Relaxed structures from a DFT study of CH3C adsorbed on Si-terminated ZrSi2(021) (axes c < a < b)

They can include metastable forms and reference structures, such as a clean host or a free molecule. Learned potentials proposed many of the starting structures, and made any amorphous part.

A slab (C2H3Si36Zr18), relaxed in rev-vdW-DF2 with the first 30 atoms held:
59
Lattice="9.9472 0 0 -3.7619 9.2084 0 0 0 25" pbc="T T F"
Si 2.498 0.55 6
Si 4.559 3.619 6
Si 6.621 6.689 6
Si 7.399 1.712 6.352
Si -0.487 4.781 6.352
Si 1.575 7.851 6.352
Zr 9.669 0.187 7.045
Zr 1.783 3.256 7.045
Zr 3.845 6.326 7.045
Zr 4.782 1.242 7.301
Zr 6.844 4.311 7.301
Zr -1.041 7.381 7.301
Si -0.833 2.787 7.994
Si 1.229 5.856 7.994
Si 3.291 8.926 7.994
Si 2.007 0.879 8.345
Si 4.068 3.949 8.345
Si 6.13 7.018 8.345
Si 5.917 2.707 9.291
Si -1.969 5.777 9.291
Si 0.093 8.846 9.291
Si 8.756 0.8 9.642
Si 0.871 3.869 9.642
Si 2.932 6.939 9.642
Zr 3.141 2.345 10.335
Zr 5.202 5.414 10.335
Zr -2.683 8.484 10.335
Zr 6.14 0.33 10.591
Zr 8.202 3.4 10.591
Zr 0.316 6.469 10.591
Si 0.513 1.888 11.28
Si 2.589 4.943 11.308
Si 4.631 8.019 11.28
Si -2.479 6.137 11.644
Si -0.433 9.183 11.644
Si 5.382 3.067 11.67
Si 7.2 1.845 12.613
Si -0.657 4.911 12.593
Si 1.391 7.959 12.593
Si 2.247 2.915 12.984
Si 4.336 6.027 12.985
Si -3.586 9.09 12.991
Zr 4.52 1.373 13.636
Zr 6.623 4.504 13.636
Zr -1.284 7.544 13.648
Zr -0.412 2.51 13.875
Zr 1.681 5.553 13.889
Zr 3.705 8.64 13.874
Si 1.771 0.992 14.521
Si 3.93 4.041 14.495
Si 5.937 7.194 14.521
Si -0.851 5.045 14.937
Si 1.193 8.089 14.936
Si 6.903 2.044 14.959
C 5.335 3.105 15.345
C 5.22 3.19 16.892
H 4.286 2.726 17.246
H 5.23 4.237 17.233
H 6.054 2.675 17.4

A slab (C2H3Si36Zr18), relaxed in rev-vdW-DF2 with the first 30 atoms held:
59
Lattice="9.9472 0 0 -3.7619 9.2084 0 0 0 25" pbc="T T F"
Si 2.498 0.55 6
Si 4.559 3.619 6
Si 6.621 6.689 6
Si 7.399 1.712 6.352
Si -0.487 4.781 6.352
Si 1.575 7.851 6.352
Zr 9.669 0.187 7.045
Zr 1.783 3.256 7.045
Zr 3.845 6.326 7.045
Zr 4.782 1.242 7.301
Zr 6.844 4.311 7.301
Zr -1.041 7.381 7.301
Si -0.833 2.787 7.994
Si 1.229 5.856 7.994
Si 3.291 8.926 7.994
Si 2.007 0.879 8.345
Si 4.068 3.949 8.345
Si 6.13 7.018 8.345
Si 5.917 2.707 9.291
Si -1.969 5.777 9.291
Si 0.093 8.846 9.291
Si 8.756 0.8 9.642
Si 0.871 3.869 9.642
Si 2.932 6.939 9.642
Zr 3.141 2.345 10.335
Zr 5.202 5.414 10.335
Zr -2.683 8.484 10.335
Zr 6.14 0.33 10.591
Zr 8.202 3.4 10.591
Zr 0.316 6.469 10.591
Si 0.508 1.88 11.28
Si 2.575 4.957 11.28
Si 4.65 8.012 11.309
Si 5.39 3.044 11.644
Si -0.418 9.206 11.644
Si -2.504 6.136 11.671
Si 7.214 1.82 12.593
Si -0.685 4.915 12.613
Si 1.405 7.98 12.593
Si 2.237 2.951 12.99
Si 4.308 5.984 12.984
Si -3.549 9.096 12.985
Zr 4.539 1.405 13.648
Zr 6.582 4.443 13.635
Zr -1.262 7.574 13.637
Zr -0.418 2.501 13.875
Zr 1.649 5.58 13.875
Zr 3.742 8.622 13.889
Si 1.813 1.055 14.52
Si 3.832 4.061 14.521
Si 5.99 7.109 14.494
Si 7.017 1.95 14.937
Si 1.21 8.114 14.937
Si -0.983 5.114 14.959
C 7.398 6.176 15.344
C 7.279 6.257 16.892
H 6.383 5.724 17.247
H -2.739 7.302 17.23
H -1.798 5.809 17.4

A slab (C2H3Si36Zr18), relaxed in rev-vdW-DF2 with the first 30 atoms held:
59
Lattice="9.9472 0 0 -3.7619 9.2084 0 0 0 25" pbc="T T F"
Si 2.498 0.55 6
Si 4.559 3.619 6
Si 6.621 6.689 6
Si 7.399 1.712 6.352
Si -0.487 4.781 6.352
Si 1.575 7.851 6.352
Zr 9.669 0.187 7.045
Zr 1.783 3.256 7.045
Zr 3.845 6.326 7.045
Zr 4.782 1.242 7.301
Zr 6.844 4.311 7.301
Zr -1.041 7.381 7.301
Si -0.833 2.787 7.994
Si 1.229 5.856 7.994
Si 3.291 8.926 7.994
Si 2.007 0.879 8.345
Si 4.068 3.949 8.345
Si 6.13 7.018 8.345
Si 5.917 2.707 9.291
Si -1.969 5.777 9.291
Si 0.093 8.846 9.291
Si 8.756 0.8 9.642
Si 0.871 3.869 9.642
Si 2.932 6.939 9.642
Zr 3.141 2.345 10.335
Zr 5.202 5.414 10.335
Zr -2.683 8.484 10.335
Zr 6.14 0.33 10.591
Zr 8.202 3.4 10.591
Zr 0.316 6.469 10.591
Si 0.514 1.883 11.283
Si 2.575 4.951 11.283
Si 4.635 8.022 11.278
Si 5.4 3.049 11.649
Si -0.419 9.195 11.649
Si -2.486 6.124 11.669
Si 7.244 1.838 12.604
Si -0.661 4.898 12.616
Si 1.4 7.946 12.604
Si 2.267 2.931 12.946
Si 4.306 6.02 13.015
Si -3.583 9.085 13.015
Zr 4.558 1.393 13.611
Zr 6.577 4.468 13.625
Zr -1.287 7.57 13.625
Zr -0.336 2.552 13.936
Zr 1.634 5.485 13.936
Zr 3.702 8.649 13.898
Si 1.85 0.999 14.474
Si 3.898 4.048 14.474
Si 5.906 7.169 14.517
Si 7.037 2.009 14.938
Si 1.163 8.073 14.938
Si -1.012 5.134 15.03
C 0.466 4.142 15.448
H 1.835 3.226 16.852
C 0.916 3.835 16.863
H 0.155 3.27 17.431
H 1.135 4.751 17.44

A slab (C2H3Si36Zr18), relaxed in rev-vdW-DF2 with the first 30 atoms held:
59
Lattice="9.9472 0 0 -3.7619 9.2084 0 0 0 25" pbc="T T F"
Si 2.498 0.55 6
Si 4.559 3.619 6
Si 6.621 6.689 6
Si 7.399 1.712 6.352
Si -0.487 4.781 6.352
Si 1.575 7.851 6.352
Zr 9.669 0.187 7.045
Zr 1.783 3.256 7.045
Zr 3.845 6.326 7.045
Zr 4.782 1.242 7.301
Zr 6.844 4.311 7.301
Zr -1.041 7.381 7.301
Si -0.833 2.787 7.994
Si 1.229 5.856 7.994
Si 3.291 8.926 7.994
Si 2.007 0.879 8.345
Si 4.068 3.949 8.345
Si 6.13 7.018 8.345
Si 5.917 2.707 9.291
Si -1.969 5.777 9.291
Si 0.093 8.846 9.291
Si 8.756 0.8 9.642
Si 0.871 3.869 9.642
Si 2.932 6.939 9.642
Zr 3.141 2.345 10.335
Zr 5.202 5.414 10.335
Zr -2.683 8.484 10.335
Zr 6.14 0.33 10.591
Zr 8.202 3.4 10.591
Zr 0.316 6.469 10.591
Si 0.52 1.885 11.285
Si 2.575 4.945 11.286
Si 4.639 8.02 11.273
Si 5.394 3.059 11.657
Si -2.487 6.125 11.667
Si -0.43 9.197 11.657
Si 7.233 1.814 12.583
Si -0.647 4.889 12.574
Si 1.418 7.965 12.582
Si 2.253 2.941 13.018
Si 4.335 5.997 13.012
Si -3.55 9.066 13.012
Zr 6.608 4.462 13.635
Zr -1.27 7.543 13.635
Zr 4.53 1.41 13.659
Zr -0.402 2.491 13.86
Zr 1.665 5.569 13.861
Zr 3.761 8.61 13.897
Si 5.955 7.136 14.536
Si 1.802 1.021 14.558
Si 3.86 4.084 14.559
Si 7.016 1.94 14.942
Si -0.873 5.041 14.902
Si 1.22 8.121 14.942
C 5.886 0.502 15.477
C 5.826 0.541 17.03
H 4.931 0.021 17.412
H 5.766 1.578 17.402
H 6.709 0.067 17.486

A slab (C2H3Si36Zr18), relaxed in rev-vdW-DF2 with the first 30 atoms held:
59
Lattice="9.9472 0 0 -3.7619 9.2084 0 0 0 25" pbc="T T F"
Si 2.498 0.55 6
Si 4.559 3.619 6
Si 6.621 6.689 6
Si 7.399 1.712 6.352
Si -0.487 4.781 6.352
Si 1.575 7.851 6.352
Zr 9.669 0.187 7.045
Zr 1.783 3.256 7.045
Zr 3.845 6.326 7.045
Zr 4.782 1.242 7.301
Zr 6.844 4.311 7.301
Zr -1.041 7.381 7.301
Si -0.833 2.787 7.994
Si 1.229 5.856 7.994
Si 3.291 8.926 7.994
Si 2.007 0.879 8.345
Si 4.068 3.949 8.345
Si 6.13 7.018 8.345
Si 5.917 2.707 9.291
Si -1.969 5.777 9.291
Si 0.093 8.846 9.291
Si 8.756 0.8 9.642
Si 0.871 3.869 9.642
Si 2.932 6.939 9.642
Zr 3.141 2.345 10.335
Zr 5.202 5.414 10.335
Zr -2.683 8.484 10.335
Zr 6.14 0.33 10.591
Zr 8.202 3.4 10.591
Zr 0.316 6.469 10.591
Si 0.513 1.876 11.286
Si 2.577 4.95 11.271
Si 4.643 8.024 11.286
Si 5.398 3.056 11.666
Si -2.492 6.129 11.658
Si -0.431 9.198 11.657
Si 7.237 1.82 12.575
Si -0.646 4.897 12.585
Si 1.408 7.954 12.584
Si 2.273 2.929 13.01
Si 4.335 5.997 13.011
Si -3.57 9.079 13.02
Zr 4.545 1.394 13.633
Zr 6.614 4.473 13.633
Zr -1.292 7.551 13.656
Zr -0.397 2.501 13.861
Zr 1.699 5.54 13.898
Zr 3.72 8.63 13.863
Si 3.893 4.067 14.535
Si 1.799 1.018 14.556
Si 5.926 7.157 14.556
Si 7.011 1.971 14.903
Si -0.839 5.047 14.947
Si 1.193 8.073 14.944
C 0.091 6.618 15.485
C 0.002 6.685 17.035
H -0.954 7.129 17.353
H 0.085 5.686 17.493
H 0.812 7.298 17.466
